Relaxed structures from a DFT study of interstitial S at the 30° Shockley partial in Si (Fd-3m)

They can include metastable forms and reference structures, such as a clean host or a free molecule. Learned potentials proposed many of the starting structures, and made any amorphous part.

The defect in the dipole's cell (SSi576), relaxed in r2SCAN:
577
Lattice="20.5541 -18.8822 0.9265 19.5229 18.8822 -0.7957 0 0 15.3992" pbc="T T T"
Si 11.997 9.026 -0.311
Si 27.569 9.827 -0.268
Si 25.381 6.678 -0.187
Si 25.363 9.025 -0.188
Si 14.236 9.807 -0.191
Si 14.263 12.175 -0.165
Si 21.016 2.742 -0.055
Si 16.551 3.529 -0.087
Si 16.502 5.885 -0.148
Si 23.172 5.887 -0.133
Si 18.727 6.666 -0.123
Si 18.71 9.023 -0.132
Si 20.933 9.807 -0.132
Si 20.943 12.163 -0.098
Si 16.504 12.952 -0.102
Si 23.162 12.951 -0.129
Si 23.198 15.307 -0.059
Si 16.557 15.312 -0.018
Si 18.801 16.106 -0.001
Si 12.379 -0.412 0.14
Si 14.551 0.387 0.066
Si 30.295 -3.448 0.274
Si 12.424 -2.779 0.266
Si 28.081 -6.662 0.395
Si 10.291 -6.034 0.435
Si 10.287 -3.726 0.438
Si 30.306 -5.831 0.5
Si 8.051 -6.725 0.556
Si 5.881 -2.772 0.674
Si 32.545 -2.715 0.875
Si 5.952 -0.391 0.852
Si 3.788 0.411 0.946
Si 39.546 -0.408 1.075
Si 37.353 0.394 1.129
Si 4.064 2.765 1.166
Si 6.332 3.531 1.245
Si 32.792 -0.369 1.273
Si 6.377 5.896 1.321
Si 33.111 3.61 1.429
Si 33.134 5.949 1.476
Si 8.627 6.649 1.521
Si 30.895 2.897 1.624
Si 28.701 6.72 1.602
Si 28.689 9.057 1.628
Si 10.879 9.844 1.582
Si 9.185 -0.624 1.718
Si 28.719 -0.188 1.737
Si 10.95 2.693 1.681
Si 13.138 5.876 1.684
Si 26.503 5.904 1.727
Si 15.361 9.027 1.746
Si 24.255 9.803 1.748
Si 28.854 -2.512 1.807
Si 24.347 2.753 1.836
Si 13.174 3.514 1.762
Si 26.545 3.553 1.767
Si 19.844 5.881 1.809
Si 15.369 6.665 1.762
Si 22.06 6.666 1.795
Si 22.04 9.018 1.788
Si 17.593 9.808 1.79
Si 17.612 12.168 1.824
Si 24.256 12.151 1.777
Si 19.841 12.953 1.836
Si 24.466 0.399 1.915
Si 17.679 2.742 1.86
Si 19.896 3.526 1.861
Si 19.894 15.311 1.911
Si 22.117 16.108 1.889
Si 15.595 -0.402 2.039
Si 22.265 -0.397 1.962
Si 11.246 0.367 2.037
Si 17.8 0.39 1.998
Si 17.959 -16.118 2.099
Si 20.186 -15.32 2.082
Si 20.178 -3.535 2.108
Si 15.725 -2.755 2.126
Si 22.395 -2.749 2.108
Si 20.238 -12.963 2.152
Si 15.821 -12.156 2.204
Si 22.468 -12.178 2.169
Si 15.823 -9.807 2.228
Si 22.487 -9.818 2.197
Si 18.039 -9.026 2.192
Si 24.72 -9.038 2.244
Si 18.017 -6.673 2.178
Si 24.712 -6.674 2.221
Si 13.572 -5.906 2.242
Si 20.234 -5.889 2.167
Si 13.528 -3.553 2.192
Si 26.792 -3.526 2.175
Si 30.852 0.639 2.207
Si 11.389 -9.064 2.347
Si 26.949 -5.887 2.297
Si 9.172 -2.884 2.329
Si 29.203 -9.849 2.404
Si 11.377 -6.726 2.371
Si 31.464 -6.652 2.461
Si 6.945 -5.955 2.5
Si 6.964 -3.617 2.549
Si 33.714 -5.907 2.683
Si 7.257 0.366 2.7
Si 33.728 -3.547 2.788
Si 36.003 -2.779 2.842
Si 2.715 -0.405 2.864
Si 0.524 0.399 2.918
Si 36.273 -0.422 3.045
Si 34.099 0.362 3.138
S 30.395 -2.239 3.25
Si 7.477 2.707 3.153
Si 34.185 2.75 3.308
Si 32.027 6.716 3.421
Si 9.747 3.433 3.537
Si 29.797 3.716 3.535
Si 9.754 5.825 3.479
Si 29.786 6.024 3.538
Si 11.998 9.028 3.541
Si 11.99 6.647 3.581
Si 27.583 9.812 3.581
Si 14.318 2.733 3.728
Si 27.659 2.76 3.688
Si 16.496 5.881 3.702
Si 23.182 5.885 3.716
Si 18.722 6.664 3.727
Si 25.392 6.679 3.661
Si 18.709 9.022 3.716
Si 25.369 9.028 3.661
Si 14.238 9.807 3.663
Si 20.932 9.808 3.717
Si 14.265 12.175 3.696
Si 20.949 12.166 3.749
Si 23.17 12.953 3.718
Si 27.695 0.384 3.782
Si 21.026 2.743 3.793
Si 16.543 3.523 3.764
Si 23.233 3.531 3.763
Si 16.505 12.953 3.756
Si 16.559 15.312 3.839
Si 23.219 15.311 3.784
Si 18.954 -0.396 3.913
Si 25.516 -0.387 3.888
Si 14.437 0.384 3.946
Si 21.157 0.39 3.888
Si 18.797 16.106 3.85
Si 21.273 -16.115 3.999
Si 16.871 -15.322 4.045
Si 23.516 -15.321 4.024
Si 16.848 -3.541 4.049
Si 19.055 -2.75 4.022
Si 12.224 -0.429 4.046
Si 16.913 -12.963 4.11
Si 23.575 -12.962 4.097
Si 19.133 -12.175 4.085
Si 19.144 -9.818 4.113
Si 21.369 -9.034 4.118
Si 21.352 -6.677 4.101
Si 16.903 -5.893 4.103
Si 23.578 -5.896 4.13
Si 23.526 -3.539 4.062
Si 12.415 -2.775 4.122
Si 25.744 -2.73 4.111
Si 25.818 -12.188 4.163
Si 12.509 -9.835 4.242
Si 25.844 -9.821 4.184
Si 14.713 -9.029 4.163
Si 14.693 -6.681 4.154
Si 28.086 -9.042 4.303
Si 28.095 -6.661 4.264
Si 10.246 -5.914 4.292
Si 10.225 -3.554 4.3
Si 8.047 -6.724 4.407
Si 30.374 -5.963 4.411
Si 5.921 -2.79 4.515
Si 6.131 -0.428 4.638
Si 3.923 0.393 4.748
Si 30.921 0.596 4.67
Si 30.647 -3.669 4.788
Si 32.848 -2.808 4.875
Si 39.489 -0.407 4.962
Si 37.292 0.392 5.027
Si 4.082 2.756 5.004
Si 32.971 -0.425 5.052
Si 6.345 3.519 5.079
Si 6.385 5.887 5.162
Si 33.132 3.611 5.254
Si 33.139 5.947 5.321
Si 30.939 2.843 5.362
Si 8.632 6.642 5.367
Si 10.921 2.68 5.545
Si 13.128 5.865 5.537
Si 28.697 6.724 5.499
Si 28.688 9.06 5.501
Si 10.896 9.796 5.467
Si 28.996 -0.406 5.637
Si 13.158 3.498 5.615
Si 26.545 3.543 5.612
Si 26.501 5.898 5.579
Si 15.363 6.655 5.613
Si 22.061 6.665 5.64
Si 15.362 9.017 5.597
Si 22.039 9.018 5.636
Si 17.594 9.802 5.64
Si 24.253 9.801 5.596
Si 24.251 12.149 5.631
Si 17.683 2.744 5.705
Si 24.345 2.748 5.695
Si 19.898 3.528 5.707
Si 19.845 5.882 5.655
Si 17.62 12.161 5.674
Si 19.847 12.952 5.684
Si 22.128 16.11 5.728
Si 15.63 -0.402 5.843
Si 22.246 -0.4 5.842
Si 17.825 0.391 5.817
Si 24.442 0.394 5.816
Si 19.904 15.31 5.756
Si 20.178 -15.32 5.937
Si 17.949 -16.119 5.956
Si 20.233 -12.962 6.004
Si 15.825 -12.156 6.049
Si 22.464 -12.175 6.021
Si 22.486 -9.816 6.047
Si 18.038 -9.026 6.043
Si 18.014 -6.674 6.031
Si 20.231 -5.891 6.019
Si 13.533 -3.557 6.039
Si 20.172 -3.537 5.959
Si 15.729 -2.756 5.966
Si 22.387 -2.753 5.963
Si 11.086 0.348 5.986
Si 15.823 -9.808 6.078
Si 24.721 -9.036 6.096
Si 24.715 -6.673 6.071
Si 13.576 -5.909 6.083
Si 26.932 -3.525 6.066
Si 11.388 -9.068 6.171
Si 11.38 -6.731 6.171
Si 26.951 -5.888 6.157
Si 29.207 -9.858 6.259
Si 9.144 -2.873 6.306
Si 29.168 -2.716 6.273
Si 31.486 -6.721 6.383
Si 6.938 -5.957 6.354
Si 6.944 -3.62 6.427
Si 33.732 -5.934 6.568
Si 2.777 -0.403 6.66
Si 0.582 0.399 6.727
Si 7.089 0.394 6.653
Si 33.904 -3.579 6.768
Si 36.105 -2.77 6.755
Si 36.157 -0.397 6.95
Si 9.139 -0.621 6.961
Si 33.943 0.425 7.045
Si 7.447 2.723 7.023
Si 34.161 2.786 7.166
Si 9.747 5.825 7.336
Si 32.029 6.714 7.267
Si 9.731 3.438 7.395
Si 29.852 3.541 7.359
Si 29.83 5.902 7.376
Si 11.991 6.626 7.444
Si 12.01 8.997 7.411
Si 27.567 9.828 7.43
Si 27.663 2.754 7.526
Si 25.382 6.673 7.508
Si 25.363 9.022 7.508
Si 14.249 9.785 7.522
Si 27.854 0.402 7.577
Si 14.33 2.734 7.573
Si 21.017 2.741 7.643
Si 16.549 3.529 7.611
Si 23.224 3.533 7.612
Si 16.501 5.884 7.552
Si 23.172 5.885 7.566
Si 18.725 6.666 7.575
Si 18.71 9.022 7.568
Si 20.932 9.808 7.566
Si 14.286 12.147 7.56
Si 20.944 12.164 7.602
Si 16.523 12.943 7.609
Si 23.161 12.955 7.569
Si 23.197 15.31 7.64
Si 25.637 -0.396 7.711
Si 21.114 0.388 7.746
Si 16.632 15.3 7.723
Si 18.85 16.105 7.719
Si 21.287 -16.115 7.842
Si 12.376 -0.412 7.838
Si 18.91 -0.399 7.773
Si 14.548 0.387 7.763
Si 16.864 -15.318 7.902
Si 23.528 -15.324 7.864
Si 23.58 -12.964 7.94
Si 19.131 -12.174 7.937
Si 21.354 -6.675 7.95
Si 16.837 -3.539 7.9
Si 23.53 -3.536 7.904
Si 19.043 -2.752 7.871
Si 25.756 -2.746 7.94
Si 16.909 -12.96 7.962
Si 25.824 -12.195 8.007
Si 19.146 -9.817 7.963
Si 25.846 -9.825 8.032
Si 14.707 -9.035 8.013
Si 21.37 -9.033 7.968
Si 14.682 -6.685 8.006
Si 16.892 -5.893 7.954
Si 23.581 -5.893 7.977
Si 12.42 -2.779 7.963
Si 12.493 -9.821 8.091
Si 28.095 -6.666 8.111
Si 10.289 -6.035 8.133
Si 10.283 -3.727 8.135
Si 28.087 -9.046 8.154
Si 30.335 -5.853 8.233
Si 30.349 -3.46 8.227
Si 8.049 -6.724 8.254
Si 5.88 -2.771 8.373
Si 32.63 -2.725 8.583
Si 5.951 -0.391 8.551
Si 3.786 0.41 8.645
Si 39.555 -0.405 8.778
Si 37.363 0.402 8.832
Si 4.063 2.765 8.865
Si 6.331 3.529 8.945
Si 32.834 -0.374 8.989
Si 6.377 5.894 9.021
Si 33.116 3.61 9.131
Si 33.133 5.948 9.176
Si 8.627 6.644 9.222
Si 30.906 2.876 9.334
Si 28.7 6.72 9.295
Si 28.688 9.057 9.324
Si 10.883 9.826 9.294
Si 9.184 -0.624 9.417
Si 10.949 2.691 9.382
Si 13.142 5.865 9.392
Si 26.504 5.899 9.417
Si 24.252 9.809 9.439
Si 24.348 2.747 9.533
Si 13.175 3.506 9.466
Si 26.547 3.545 9.452
Si 19.841 5.881 9.507
Si 15.373 6.656 9.468
Si 22.057 6.668 9.491
Si 15.369 9.014 9.458
Si 22.039 9.02 9.486
Si 17.599 9.802 9.496
Si 17.62 12.16 9.535
Si 24.255 12.156 9.473
Si 19.848 12.951 9.542
Si 28.833 -0.374 9.601
Si 24.47 0.392 9.613
Si 17.676 2.742 9.557
Si 19.892 3.528 9.556
Si 19.917 15.307 9.632
Si 22.133 16.108 9.6
Si 15.591 -0.402 9.736
Si 22.266 -0.399 9.66
Si 11.245 0.366 9.736
Si 17.795 0.39 9.694
Si 17.966 -16.112 9.801
Si 20.191 -15.318 9.782
Si 20.171 -3.536 9.803
Si 15.72 -2.755 9.822
Si 22.386 -2.752 9.802
Si 20.24 -12.961 9.851
Si 15.822 -12.158 9.903
Si 22.47 -12.178 9.868
Si 15.822 -9.809 9.927
Si 22.487 -9.818 9.896
Si 18.037 -9.027 9.891
Si 24.72 -9.039 9.944
Si 18.014 -6.674 9.876
Si 24.709 -6.677 9.919
Si 13.57 -5.906 9.94
Si 20.231 -5.891 9.865
Si 13.524 -3.554 9.889
Si 26.904 -3.525 9.908
Si 30.893 0.616 9.945
Si 11.388 -9.065 10.044
Si 26.941 -5.889 10.001
Si 9.171 -2.884 10.028
Si 29.127 -2.695 10.021
Si 29.205 -9.856 10.108
Si 11.376 -6.727 10.069
Si 31.463 -6.675 10.186
Si 6.944 -5.952 10.198
Si 6.963 -3.615 10.248
Si 33.711 -5.913 10.385
Si 7.256 0.366 10.399
Si 33.763 -3.547 10.486
Si 36.032 -2.776 10.546
Si 2.719 -0.404 10.566
Si 0.528 0.401 10.621
Si 36.293 -0.418 10.75
Si 34.127 0.384 10.84
Si 7.477 2.706 10.853
Si 34.198 2.766 11.008
Si 32.027 6.719 11.119
Si 9.747 3.431 11.238
Si 29.79 3.722 11.222
Si 9.754 5.822 11.181
Si 29.786 6.03 11.231
Si 11.999 9.021 11.246
Si 11.991 6.641 11.285
Si 25.383 6.697 11.34
Si 27.582 9.816 11.276
Si 14.319 2.73 11.431
Si 27.646 2.783 11.38
Si 16.499 5.876 11.407
Si 23.179 5.889 11.41
Si 18.723 6.662 11.428
Si 18.713 9.018 11.42
Si 25.365 9.04 11.35
Si 14.236 9.808 11.364
Si 20.935 9.807 11.419
Si 14.258 12.178 11.399
Si 23.174 12.952 11.42
Si 27.685 0.414 11.484
Si 21.019 2.745 11.487
Si 16.544 3.52 11.466
Si 23.225 3.535 11.452
Si 20.953 12.163 11.453
Si 16.5 12.952 11.457
Si 16.553 15.312 11.549
Si 23.229 15.309 11.493
Si 18.945 -0.396 11.607
Si 25.515 -0.393 11.585
Si 14.437 0.382 11.647
Si 21.146 0.392 11.577
Si 18.794 16.106 11.558
Si 21.276 -16.113 11.701
Si 16.883 -15.313 11.748
Si 23.518 -15.32 11.725
Si 16.841 -3.541 11.745
Si 23.51 -3.541 11.748
Si 19.045 -2.75 11.714
Si 12.224 -0.43 11.746
Si 16.917 -12.957 11.811
Si 23.575 -12.961 11.797
Si 19.136 -12.172 11.785
Si 19.144 -9.816 11.813
Si 21.368 -9.034 11.817
Si 21.347 -6.677 11.799
Si 16.902 -5.893 11.802
Si 23.571 -5.897 11.825
Si 12.416 -2.775 11.821
Si 25.725 -2.741 11.78
Si 25.818 -12.187 11.862
Si 12.509 -9.833 11.941
Si 25.844 -9.819 11.883
Si 14.713 -9.029 11.862
Si 14.693 -6.68 11.853
Si 30.356 -3.45 11.948
Si 28.085 -9.04 12.002
Si 28.095 -6.66 11.951
Si 10.246 -5.913 11.991
Si 10.226 -3.553 12
Si 8.047 -6.721 12.105
Si 30.334 -5.84 12.058
Si 5.927 -2.79 12.22
Si 6.132 -0.428 12.34
Si 32.634 -2.736 12.393
Si 30.931 0.62 12.397
Si 3.925 0.394 12.45
Si 32.979 -0.4 12.733
Si 39.494 -0.407 12.666
Si 37.301 0.395 12.733
Si 4.083 2.757 12.706
Si 6.346 3.52 12.779
Si 6.385 5.889 12.862
Si 33.131 3.615 12.951
Si 33.139 5.952 13.021
Si 30.928 2.872 13.055
Si 8.631 6.646 13.066
Si 10.878 9.839 13.138
Si 10.922 2.679 13.247
Si 13.129 5.864 13.24
Si 28.694 6.735 13.19
Si 28.688 9.068 13.197
Si 28.965 -0.338 13.333
Si 13.159 3.497 13.318
Si 26.511 3.605 13.273
Si 26.485 5.942 13.26
Si 15.364 6.656 13.314
Si 22.062 6.665 13.339
Si 15.36 9.019 13.297
Si 22.041 9.017 13.337
Si 17.593 9.803 13.34
Si 24.255 9.8 13.295
Si 24.254 12.147 13.332
Si 17.684 2.742 13.406
Si 24.331 2.759 13.385
Si 19.899 3.527 13.407
Si 19.847 5.881 13.357
Si 17.616 12.162 13.373
Si 19.845 12.952 13.384
Si 22.127 16.109 13.432
Si 15.63 -0.403 13.544
Si 22.225 -0.396 13.531
Si 17.824 0.39 13.517
Si 24.414 0.403 13.494
Si 19.899 15.31 13.46
Si 20.181 -15.318 13.639
Si 22.364 -2.749 13.644
Si 17.953 -16.117 13.659
Si 20.234 -12.961 13.705
Si 15.826 -12.154 13.749
Si 22.464 -12.174 13.721
Si 22.485 -9.814 13.746
Si 18.038 -9.026 13.742
Si 18.013 -6.674 13.731
Si 20.229 -5.891 13.718
Si 13.534 -3.556 13.739
Si 20.157 -3.538 13.651
Si 26.897 -3.51 13.73
Si 15.73 -2.756 13.667
Si 29.128 -2.682 13.728
Si 11.088 0.347 13.687
Si 15.823 -9.806 13.778
Si 24.719 -9.034 13.794
Si 24.71 -6.67 13.765
Si 13.577 -5.908 13.783
Si 26.942 -5.877 13.838
Si 11.39 -9.064 13.87
Si 11.381 -6.728 13.87
Si 29.203 -9.853 13.954
Si 31.449 -6.66 14.029
Si 9.148 -2.873 14.008
Si 6.94 -5.958 14.055
Si 6.95 -3.622 14.13
Si 33.693 -5.895 14.24
Si 33.717 -3.527 14.355
Si 35.987 -2.768 14.404
Si 2.778 -0.403 14.362
Si 0.584 0.398 14.43
Si 7.091 0.396 14.354
Si 36.15 -0.403 14.641
Si 9.141 -0.621 14.663
Si 33.941 0.418 14.747
Si 7.448 2.725 14.723
Si 34.154 2.781 14.864
Si 9.746 5.83 15.034
Si 32.032 6.722 14.967
Si 9.732 3.442 15.094
Si 29.842 3.57 15.052
Si 29.829 5.924 15.07
Si 11.986 6.646 15.133
Si 27.759 0.554 15.178
Si 27.622 2.868 15.18
Si 14.332 2.733 15.274
Si 23.223 3.536 15.312
Si 25.6 -0.371 15.386
Si 21.111 0.389 15.446
Si 21.287 -16.115 15.543
Si 18.909 -0.399 15.474
Si 16.858 -15.319 15.601
Si 23.528 -15.323 15.565
Si 23.58 -12.964 15.64
Si 19.13 -12.174 15.637
Si 21.354 -6.674 15.65
Si 16.84 -3.538 15.602
Si 23.494 -3.531 15.581
Si 19.046 -2.751 15.573
Si 25.703 -2.73 15.595
Si 16.907 -12.96 15.663
Si 25.822 -12.194 15.706
Si 19.145 -9.817 15.663
Si 25.843 -9.825 15.73
Si 14.709 -9.031 15.713
Si 21.369 -9.032 15.668
Si 14.684 -6.682 15.707
Si 16.894 -5.891 15.655
Si 23.58 -5.889 15.675
Si 12.496 -9.815 15.791
Si 28.081 -9.043 15.849
